Relaxed structures: amorphous Sm0.7Zn0.3O1.35 on 4H-SiC

The learned potential PET-MAD made the insulator by melting and quenching. DFT then relaxed each cell, the stacks only partly.

A periodic stack with two interfaces, and hydrogen caps where the channel is cut (C120H24O66Si120Sm28Zn12), relaxed in r2SCAN:
370
Lattice="9.2284 5.328 0 -9.2284 5.328 0 0 0 45.542" pbc="T T T"
Si -6.172 5.287 -0.001
Si -3.061 5.344 0.039
Si 3.138 5.317 0.047
Si 6.133 5.333 0.015
Si -4.614 7.932 0.034
Si -9.129 5.332 0.069
Si 1.547 2.665 0.369
C -3.078 1.779 0.612
C -4.604 4.449 0.625
C -1.522 4.421 0.601
C 1.54 4.461 0.607
C 7.713 4.479 0.609
C -3.056 7.114 0.646
C -0.013 7.113 0.622
C 3.092 7.106 0.597
C 0.013 1.781 0.685
C 4.634 4.395 0.655
C -6.158 7.08 0.667
C 1.566 9.738 0.693
Si -3.082 1.78 2.496
Si -4.614 4.434 2.5
Si -1.539 4.438 2.497
Si 4.625 4.433 2.525
Si 7.696 4.442 2.502
Si 1.534 4.451 2.545
Si -3.068 7.108 2.517
Si -0.007 7.107 2.496
Si 3.085 7.111 2.489
Si 1.546 9.753 2.534
Si -0.005 1.775 2.571
Si -6.149 7.094 2.563
C -1.538 0.888 3.142
C 1.538 0.888 3.142
C -6.152 3.552 3.142
C -3.076 3.552 3.142
C 0 3.552 3.142
C 3.076 3.552 3.142
C 6.152 3.552 3.142
C -4.614 6.216 3.142
C -1.538 6.216 3.142
C 1.538 6.216 3.142
C 4.614 6.216 3.142
C 0 8.88 3.142
Si -1.538 0.888 5.036
Si 1.538 0.888 5.036
Si -6.152 3.552 5.036
Si -3.076 3.552 5.036
Si 0 3.552 5.036
Si 3.076 3.552 5.036
Si 6.152 3.552 5.036
Si -4.614 6.216 5.036
Si -1.538 6.216 5.036
Si 1.538 6.216 5.036
Si 4.614 6.216 5.036
Si 0 8.88 5.036
C -3.076 1.776 5.666
C 0 1.776 5.666
C 3.076 1.776 5.666
C -7.69 4.44 5.666
C -4.614 4.44 5.666
C -1.538 4.44 5.666
C 1.538 4.44 5.666
C 4.614 4.44 5.666
C 7.69 4.44 5.666
C -3.076 7.104 5.666
C 0 7.104 5.666
C 3.076 7.104 5.666
Si -3.076 1.776 7.554
Si 0 1.776 7.554
Si 3.076 1.776 7.554
Si -7.69 4.44 7.554
Si -4.614 4.44 7.554
Si -1.538 4.44 7.554
Si 1.538 4.44 7.554
Si 4.614 4.44 7.554
Si 7.69 4.44 7.554
Si -3.076 7.104 7.554
Si 0 7.104 7.554
Si 3.076 7.104 7.554
C 0 0 8.178
C -4.614 2.664 8.178
C -1.538 2.664 8.178
C 1.538 2.664 8.178
C 4.614 2.664 8.178
C -6.152 5.328 8.178
C -3.076 5.328 8.178
C 0 5.328 8.178
C 3.076 5.328 8.178
C 6.152 5.328 8.178
C -1.538 7.992 8.178
C 1.538 7.992 8.178
Si 0 0 10.071
Si -4.614 2.664 10.071
Si -1.538 2.664 10.071
Si 1.538 2.664 10.071
Si 4.614 2.664 10.071
Si -6.152 5.328 10.071
Si -3.076 5.328 10.071
Si 0 5.328 10.071
Si 3.076 5.328 10.071
Si 6.152 5.328 10.071
Si -1.538 7.992 10.071
Si 1.538 7.992 10.071
C -3.076 1.776 10.702
C 0 1.776 10.702
C 3.076 1.776 10.702
C -7.69 4.44 10.702
C -4.614 4.44 10.702
C -1.538 4.44 10.702
C 1.538 4.44 10.702
C 4.614 4.44 10.702
C 7.69 4.44 10.702
C -3.076 7.104 10.702
C 0 7.104 10.702
C 3.076 7.104 10.702
H -3.076 1.776 11.772
H 0 1.776 11.772
H 3.076 1.776 11.772
H -7.69 4.44 11.772
H -4.614 4.44 11.772
H -1.538 4.44 11.772
H 1.538 4.44 11.772
H 4.614 4.44 11.772
H 7.69 4.44 11.772
H -3.076 7.104 11.772
H 0 7.104 11.772
H 3.076 7.104 11.772
H -3.076 1.776 15.632
H 0 1.776 15.632
H 3.076 1.776 15.632
H -7.69 4.44 15.632
H -4.614 4.44 15.632
H -1.538 4.44 15.632
H 1.538 4.44 15.632
H 4.614 4.44 15.632
H 7.69 4.44 15.632
H -3.076 7.104 15.632
H 0 7.104 15.632
H 3.076 7.104 15.632
C -3.076 1.776 16.702
C 0 1.776 16.702
C 3.076 1.776 16.702
C -7.69 4.44 16.702
C -4.614 4.44 16.702
C -1.538 4.44 16.702
C 1.538 4.44 16.702
C 4.614 4.44 16.702
C 7.69 4.44 16.702
C -3.076 7.104 16.702
C 0 7.104 16.702
C 3.076 7.104 16.702
Si 0 0 17.333
Si -4.614 2.664 17.333
Si -1.538 2.664 17.333
Si 1.538 2.664 17.333
Si 4.614 2.664 17.333
Si -6.152 5.328 17.333
Si -3.076 5.328 17.333
Si 0 5.328 17.333
Si 3.076 5.328 17.333
Si 6.152 5.328 17.333
Si -1.538 7.992 17.333
Si 1.538 7.992 17.333
C 0 0 19.227
C -4.614 2.664 19.227
C -1.538 2.664 19.227
C 1.538 2.664 19.227
C 4.614 2.664 19.227
C -6.152 5.328 19.227
C -3.076 5.328 19.227
C 0 5.328 19.227
C 3.076 5.328 19.227
C 6.152 5.328 19.227
C -1.538 7.992 19.227
C 1.538 7.992 19.227
Si -3.076 1.776 19.85
Si 0 1.776 19.85
Si 3.076 1.776 19.85
Si -7.69 4.44 19.85
Si -4.614 4.44 19.85
Si -1.538 4.44 19.85
Si 1.538 4.44 19.85
Si 4.614 4.44 19.85
Si 7.69 4.44 19.85
Si -3.076 7.104 19.85
Si 0 7.104 19.85
Si 3.076 7.104 19.85
C -3.076 1.776 21.738
C 0 1.776 21.738
C 3.076 1.776 21.738
C -7.69 4.44 21.738
C -4.614 4.44 21.738
C -1.538 4.44 21.738
C 1.538 4.44 21.738
C 4.614 4.44 21.738
C 7.69 4.44 21.738
C -3.076 7.104 21.738
C 0 7.104 21.738
C 3.076 7.104 21.738
Si -1.538 0.888 22.369
Si 1.538 0.888 22.369
Si -6.152 3.552 22.369
Si -3.076 3.552 22.369
Si 0 3.552 22.369
Si 3.076 3.552 22.369
Si 6.152 3.552 22.369
Si -4.614 6.216 22.369
Si -1.538 6.216 22.369
Si 1.538 6.216 22.369
Si 4.614 6.216 22.369
Si 0 8.88 22.369
C -1.538 0.888 24.262
C 1.538 0.888 24.262
C -6.152 3.552 24.262
C -3.076 3.552 24.262
C 0 3.552 24.262
C 3.076 3.552 24.262
C 6.152 3.552 24.262
C -4.614 6.216 24.262
C -1.538 6.216 24.262
C 1.538 6.216 24.262
C 4.614 6.216 24.262
C 0 8.88 24.262
Si -0.002 1.781 24.91
Si 3.071 1.774 24.885
Si -7.692 4.442 24.875
Si -4.618 4.45 24.873
Si -1.547 4.435 24.889
Si 1.545 4.439 24.877
Si 4.609 4.447 24.889
Si -3.074 7.094 24.867
Si 0.005 7.101 24.856
Si 3.07 7.099 24.869
Si 6.156 7.097 24.897
Si -1.544 9.763 24.91
C 1.547 4.442 26.741
C -3.08 7.076 26.729
C 0.013 7.084 26.704
C 3.058 7.109 26.735
C -0.008 1.788 26.816
C 3.065 1.778 26.771
C -1.567 4.425 26.787
C -4.638 4.461 26.754
C 4.59 4.455 26.776
C 6.143 7.09 26.804
C -1.559 9.744 26.821
C 1.521 9.774 26.752
Si 0.005 5.311 27.299
Si -4.598 7.994 27.3
Si 1.514 7.994 27.333
Si 4.582 8.006 27.298
Si -1.554 2.652 27.449
Si 1.545 2.701 27.433
Si -6.189 5.335 27.365
Si -3.101 5.324 27.401
Si 6.117 5.307 27.442
Si 9.218 5.325 27.399
Si 3.047 5.356 27.42
Si -1.524 7.907 27.366
O -4.724 2.774 28.919
O 0.013 5.234 28.915
O -4.483 7.986 28.916
O -1.423 7.671 28.951
O 1.499 8.027 28.975
O 0.015 10.642 29.028
O -1.653 2.684 29.126
O 1.619 2.757 29.055
O -6.231 5.34 29.067
O -3.15 5.276 29.09
O 6.046 5.291 29.116
O 3.001 5.439 29.062
Zn -4.605 6.306 29.845
Zn -1.488 4.497 29.867
Zn 2.991 8.869 29.851
Sm -1.5 9.357 30.283
Sm 5.77 7.266 30.439
Sm 1.25 1.197 30.517
Sm 4.026 4.025 30.499
Sm 1.041 6.38 30.452
O -5.748 7.118 31.199
O 3.467 8.032 31.5
O -0.751 5.038 31.558
O -3.079 8.284 31.621
O 8.709 5.53 31.749
O -0.188 7.942 31.664
O 2.325 5.037 31.918
O 5.244 5.544 31.912
O -2.995 3.013 32.39
Zn 3.557 6.373 32.504
O 0.935 2.311 32.627
Sm -2.008 6.537 32.59
Zn 5.979 4.141 33.129
O -6.888 4.967 33.088
Sm -1.384 1.718 33.225
Sm -6.138 7.101 33.292
Sm 0.302 9.352 33.309
Sm -4.962 3.8 33.428
Sm 0.605 4.419 33.369
O -4.032 5.872 33.728
O 7.468 4.938 34.147
O -0.321 6.551 34.074
O 4.602 3.275 34.265
O 3.661 6.982 34.396
O -0.766 3.206 34.713
Zn 4.014 5.042 34.714
O 2.085 4.583 35.182
Sm 1.349 6.864 35.595
O 0.599 9.098 35.663
O -5.398 4.258 35.858
Sm -4.154 6.371 35.97
Sm 7.257 4.737 36.411
O 4.986 5.178 36.467
Zn -7.104 4.223 36.741
Sm 4.734 7.515 36.727
Sm -0.95 3.617 36.871
O -2.213 1.674 36.989
O -2.736 4.964 36.994
O -2.769 8.008 37.032
O 0.105 5.757 37.061
Sm 3.05 4.196 37.205
Zn -1.537 6.624 37.281
O -5.744 7.229 37.295
O 2.771 6.614 37.354
O 1.763 9.038 38.546
O 7.954 4.869 38.616
O -4.129 2.817 38.854
O 1.883 4.511 39.033
Zn -6.073 6.421 38.958
O -1.206 3.407 39.166
Sm 0.887 6.576 39.157
O -1.544 6.57 39.255
Sm -2.385 1.416 39.419
Sm -3.027 4.818 39.456
O 1.501 1.592 39.633
Sm -2.566 8.528 39.637
Zn 3.393 8.58 39.652
Sm 0.504 10.284 39.971
O -5.324 5.14 40.154
Zn 3.384 5.202 40.158
O 5.315 5.028 40.288
O 2.706 7.047 40.571
Sm 0.567 3.31 40.732
O -0.854 1.202 41.062
O 0.253 5.641 41.127
O -0.843 8.771 41.111
O -3.581 7.455 41.378
O 2.633 4.084 41.61
O -2.788 4.505 41.59
Sm -1.491 6.493 42.339
Sm 4.636 4.006 42.542
Sm -4.76 5.724 42.46
Sm 1.886 6.301 42.623
Sm 7.944 5.077 42.81
Zn -2.857 3.379 43.131
O -4.539 2.773 43.829
O -1.411 2.455 43.905
O -6.219 5.332 43.947
O 6.03 5.268 43.913
O -3.003 5.391 43.939
O 0.019 5.434 43.862
O 1.481 7.999 43.91
O -1.592 8.161 43.887
O 3.224 5.186 43.981
O -8.905 5.484 44.029
O -4.724 7.7 43.963
Si -1.514 2.627 45.524
Si -4.606 2.685 45.456
Si -0.022 5.359 45.492
Si -1.534 8.031 45.518
Si 1.53 8 45.513

A periodic stack with two interfaces, and hydrogen caps where the channel is cut (C120H24O66Si120Sm28Zn12), relaxed in r2SCAN:
370
Lattice="9.2284 5.328 0 -9.2284 5.328 0 0 0 44.8331" pbc="T T T"
Si -3.064 5.332 0.033
Si 3.101 5.301 0.017
Si 6.206 5.292 0.027
Si 1.554 7.971 -0.003
Si -1.561 2.605 0.128
Si 1.531 2.661 0.083
Si -0.03 5.296 0.079
Si -4.583 7.999 0.054
Si 4.613 7.984 0.051
C 3.086 1.791 0.642
C -7.646 4.428 0.605
C -4.611 4.446 0.612
C 1.547 4.441 0.646
C 4.641 4.441 0.642
C -3.048 7.104 0.639
C 0.009 7.089 0.616
C 3.083 7.081 0.631
C -1.487 9.754 0.615
C 0.01 1.75 0.659
C -1.555 4.405 0.672
C 6.134 7.069 0.679
Si 0.002 1.766 2.534
Si -7.682 4.437 2.5
Si -4.617 4.442 2.51
Si -1.544 4.435 2.542
Si 1.543 4.443 2.53
Si 4.62 4.443 2.524
Si -6.151 7.103 2.524
Si -3.068 7.104 2.516
Si 0 7.104 2.508
Si 3.076 7.098 2.518
Si 6.146 7.095 2.542
Si -1.526 9.763 2.504
C -1.538 0.888 3.142
C 1.538 0.888 3.142
C -6.152 3.552 3.142
C -3.076 3.552 3.142
C 0 3.552 3.142
C 3.076 3.552 3.142
C 6.152 3.552 3.142
C -4.614 6.216 3.142
C -1.538 6.216 3.142
C 1.538 6.216 3.142
C 4.614 6.216 3.142
C 0 8.88 3.142
Si -1.538 0.888 5.036
Si 1.538 0.888 5.036
Si -6.152 3.552 5.036
Si -3.076 3.552 5.036
Si 0 3.552 5.036
Si 3.076 3.552 5.036
Si 6.152 3.552 5.036
Si -4.614 6.216 5.036
Si -1.538 6.216 5.036
Si 1.538 6.216 5.036
Si 4.614 6.216 5.036
Si 0 8.88 5.036
C -3.076 1.776 5.666
C 0 1.776 5.666
C 3.076 1.776 5.666
C -7.69 4.44 5.666
C -4.614 4.44 5.666
C -1.538 4.44 5.666
C 1.538 4.44 5.666
C 4.614 4.44 5.666
C 7.69 4.44 5.666
C -3.076 7.104 5.666
C 0 7.104 5.666
C 3.076 7.104 5.666
Si -3.076 1.776 7.554
Si 0 1.776 7.554
Si 3.076 1.776 7.554
Si -7.69 4.44 7.554
Si -4.614 4.44 7.554
Si -1.538 4.44 7.554
Si 1.538 4.44 7.554
Si 4.614 4.44 7.554
Si 7.69 4.44 7.554
Si -3.076 7.104 7.554
Si 0 7.104 7.554
Si 3.076 7.104 7.554
C 0 0 8.178
C -4.614 2.664 8.178
C -1.538 2.664 8.178
C 1.538 2.664 8.178
C 4.614 2.664 8.178
C -6.152 5.328 8.178
C -3.076 5.328 8.178
C 0 5.328 8.178
C 3.076 5.328 8.178
C 6.152 5.328 8.178
C -1.538 7.992 8.178
C 1.538 7.992 8.178
Si 0 0 10.071
Si -4.614 2.664 10.071
Si -1.538 2.664 10.071
Si 1.538 2.664 10.071
Si 4.614 2.664 10.071
Si -6.152 5.328 10.071
Si -3.076 5.328 10.071
Si 0 5.328 10.071
Si 3.076 5.328 10.071
Si 6.152 5.328 10.071
Si -1.538 7.992 10.071
Si 1.538 7.992 10.071
C -3.076 1.776 10.702
C 0 1.776 10.702
C 3.076 1.776 10.702
C -7.69 4.44 10.702
C -4.614 4.44 10.702
C -1.538 4.44 10.702
C 1.538 4.44 10.702
C 4.614 4.44 10.702
C 7.69 4.44 10.702
C -3.076 7.104 10.702
C 0 7.104 10.702
C 3.076 7.104 10.702
H -3.076 1.776 11.772
H 0 1.776 11.772
H 3.076 1.776 11.772
H -7.69 4.44 11.772
H -4.614 4.44 11.772
H -1.538 4.44 11.772
H 1.538 4.44 11.772
H 4.614 4.44 11.772
H 7.69 4.44 11.772
H -3.076 7.104 11.772
H 0 7.104 11.772
H 3.076 7.104 11.772
H -3.076 1.776 15.632
H 0 1.776 15.632
H 3.076 1.776 15.632
H -7.69 4.44 15.632
H -4.614 4.44 15.632
H -1.538 4.44 15.632
H 1.538 4.44 15.632
H 4.614 4.44 15.632
H 7.69 4.44 15.632
H -3.076 7.104 15.632
H 0 7.104 15.632
H 3.076 7.104 15.632
C -3.076 1.776 16.702
C 0 1.776 16.702
C 3.076 1.776 16.702
C -7.69 4.44 16.702
C -4.614 4.44 16.702
C -1.538 4.44 16.702
C 1.538 4.44 16.702
C 4.614 4.44 16.702
C 7.69 4.44 16.702
C -3.076 7.104 16.702
C 0 7.104 16.702
C 3.076 7.104 16.702
Si 0 0 17.333
Si -4.614 2.664 17.333
Si -1.538 2.664 17.333
Si 1.538 2.664 17.333
Si 4.614 2.664 17.333
Si -6.152 5.328 17.333
Si -3.076 5.328 17.333
Si 0 5.328 17.333
Si 3.076 5.328 17.333
Si 6.152 5.328 17.333
Si -1.538 7.992 17.333
Si 1.538 7.992 17.333
C 0 0 19.227
C -4.614 2.664 19.227
C -1.538 2.664 19.227
C 1.538 2.664 19.227
C 4.614 2.664 19.227
C -6.152 5.328 19.227
C -3.076 5.328 19.227
C 0 5.328 19.227
C 3.076 5.328 19.227
C 6.152 5.328 19.227
C -1.538 7.992 19.227
C 1.538 7.992 19.227
Si -3.076 1.776 19.85
Si 0 1.776 19.85
Si 3.076 1.776 19.85
Si -7.69 4.44 19.85
Si -4.614 4.44 19.85
Si -1.538 4.44 19.85
Si 1.538 4.44 19.85
Si 4.614 4.44 19.85
Si 7.69 4.44 19.85
Si -3.076 7.104 19.85
Si 0 7.104 19.85
Si 3.076 7.104 19.85
C -3.076 1.776 21.738
C 0 1.776 21.738
C 3.076 1.776 21.738
C -7.69 4.44 21.738
C -4.614 4.44 21.738
C -1.538 4.44 21.738
C 1.538 4.44 21.738
C 4.614 4.44 21.738
C 7.69 4.44 21.738
C -3.076 7.104 21.738
C 0 7.104 21.738
C 3.076 7.104 21.738
Si -1.538 0.888 22.369
Si 1.538 0.888 22.369
Si -6.152 3.552 22.369
Si -3.076 3.552 22.369
Si 0 3.552 22.369
Si 3.076 3.552 22.369
Si 6.152 3.552 22.369
Si -4.614 6.216 22.369
Si -1.538 6.216 22.369
Si 1.538 6.216 22.369
Si 4.614 6.216 22.369
Si 0 8.88 22.369
C -1.538 0.888 24.262
C 1.538 0.888 24.262
C -6.152 3.552 24.262
C -3.076 3.552 24.262
C 0 3.552 24.262
C 3.076 3.552 24.262
C 6.152 3.552 24.262
C -4.614 6.216 24.262
C -1.538 6.216 24.262
C 1.538 6.216 24.262
C 4.614 6.216 24.262
C 0 8.88 24.262
Si -3.073 1.78 24.885
Si -0.005 1.773 24.874
Si -7.694 4.449 24.896
Si -4.61 4.444 24.877
Si -1.537 4.445 24.897
Si 1.54 4.439 24.881
Si 4.609 4.444 24.867
Si 7.685 4.44 24.888
Si -6.152 7.094 24.854
Si -3.074 7.1 24.876
Si -0.013 7.101 24.893
Si 3.068 7.109 24.909
C -0.012 1.775 26.741
C 4.589 4.459 26.733
C -6.149 7.079 26.708
C -3.094 7.105 26.744
C -3.073 1.795 26.765
C 1.544 4.432 26.76
C -7.71 4.476 26.806
C -4.6 4.45 26.755
C -1.533 4.462 26.794
C 7.653 4.451 26.77
C -0.053 7.105 26.771
C 3.04 7.135 26.837
Si 1.554 2.635 27.305
Si 4.594 2.672 27.278
Si -4.596 2.692 27.372
Si -1.519 2.681 27.384
Si -6.118 5.323 27.381
Si -3.073 5.35 27.397
Si 0.027 5.33 27.414
Si 3.061 5.325 27.394
Si 6.109 5.346 27.361
Si 9.163 5.341 27.389
Si -1.602 8.014 27.431
Si 1.425 8.032 27.392
O 1.619 2.485 28.924
O 4.538 2.675 28.894
O -1.43 2.712 29.017
O -4.539 2.772 29.016
O 0.182 5.293 29.044
O 3.09 5.347 29.049
O 5.971 5.379 28.99
O -1.728 8.047 29.04
O 1.192 8.091 29.015
O -6.005 5.311 29.065
O -3.104 5.347 29.067
O 9.079 5.372 29.053
Zn -7.669 5.935 29.703
Zn -4.466 6.428 29.944
Zn 7.458 5.709 30.114
Sm 2.888 7.313 30.102
Sm 4.551 4.205 30.445
Sm 0.459 3.425 30.506
Sm -2.962 3.527 30.473
Sm -0.572 6.936 30.505
O -1.196 4.784 31.219
O 1.305 1.2 31.503
O -1.448 1.904 31.487
O -4.456 7.45 31.616
O 6.38 4.855 31.684
O 2.466 4.019 31.787
O 1.368 7.326 31.861
O 4.239 7.062 31.962
Zn -0.213 0.602 32.341
O -1.438 7.181 32.664
O -3.577 3.849 32.813
Sm 2.891 1.931 32.92
Zn -5.475 3.384 33.199
Sm 2.623 5.823 33.197
Sm 6.261 6.704 33.171
Sm -3.031 8.564 33.345
Sm -1.512 4.85 33.39
O 8.329 5.029 33.769
O -6.076 5.1 33.976
Sm 0.235 8.081 34.024
O 4.742 5.226 34.206
O 0.516 5.7 34.178
O -4.646 7.471 34.537
O 2.602 7.723 34.532
O -1.499 2.697 34.554
Zn -4.303 5.532 34.7
O 1.591 2.609 34.79
O -1.857 8.032 35.276
O -2.526 5.129 35.388
Sm -0.051 1.148 35.64
Sm 0.669 4.53 36.032
O 0.478 9.407 36.006
Sm -6.5 3.974 36.253
Sm 3.268 2.208 36.372
Sm 4.74 5.552 36.445
O 6.974 5.925 36.511
Zn -1.424 9.472 36.486
Sm -2.632 3.202 36.586
O -4.817 5.499 36.727
O 2.688 4.409 36.939
Sm -2.433 6.694 37.009
O 4.487 7.669 36.975
O -7.565 6.269 37.225
O -0.489 3.045 37.255
O -0.147 6.075 37.498
O -4.314 7.898 37.978
O -1.649 8.573 38.217
O -2.711 4.66 38.502
O 2.42 9.119 38.454
O 4.468 5.309 38.782
Zn 2.781 4.42 38.853
Zn -8.01 5.524 38.911
Sm 0.392 7.873 38.949
Sm -4.851 5.723 39.11
Sm -0.557 4.361 39.227
Sm 4.085 7.555 39.335
Sm 5.939 3.797 39.534
O 0.021 9.988 40.207
O -6.764 6.214 40.274
O -0.362 6.275 40.333
O 1.878 4.116 40.413
O 2.204 7.486 40.449
O -4.897 4.073 40.617
O -3.977 7.331 40.668
O -1.03 2.887 40.868
O 5.721 6.642 40.865
Sm -7.176 4.252 41.665
Sm 7.919 5.994 41.705
Sm 3.066 2.401 41.788
Sm -3.132 3.61 41.842
Sm 1.328 6.052 41.853
Zn 4.704 6.12 42.441
Zn -2.977 7.149 42.356
Zn -0.117 3.417 42.478
O -1.497 7.98 43.147
O -9.041 5.319 43.168
O 3.132 5.258 43.169
O 6.282 5.296 43.215
O -3.041 5.356 43.215
O -6.124 5.55 43.155
O 1.588 7.925 43.192
O 4.631 7.952 43.238
O -1.619 2.484 43.317
O 1.458 2.705 43.264
O -0.13 5.162 43.278
O -4.534 8.028 43.262
Si -9.169 5.305 44.808
Si -6.128 5.368 44.79
Si -1.507 7.988 44.77
